Relaxed point defects in LaAgNi4 (F-43m)

Each is one defect in a periodic cell, named by the atoms that it adds and removes. Nearby atoms may have rearranged, and its site needn't be the most stable one. Unless it was free, the lattice is the bulk crystal's, which may come from another functional.

One interstitial H atom (Ag2HLa2Ni8, net moment 2.2 μB), relaxed in r2SCAN with the lattice free:
13
Lattice="-3.5664 0 3.5664 3.5664 0 3.5664 0 7.1364 0" pbc="T T T"
Ni 0.885 4.467 0.893
Ag 1.779 1.773 1.787
Ni -0.845 0.793 2.729
Ni 2.673 4.467 2.68
Ni 0.885 6.215 2.68
La -0.004 3.56 3.57
La 3.562 7.122 3.57
Ni 0.837 0.793 4.411
Ni 2.721 2.753 4.411
Ni -0.894 6.215 4.459
H 1.779 1.773 5.353
Ag 1.779 5.341 5.353
Ni 0.837 2.753 6.295
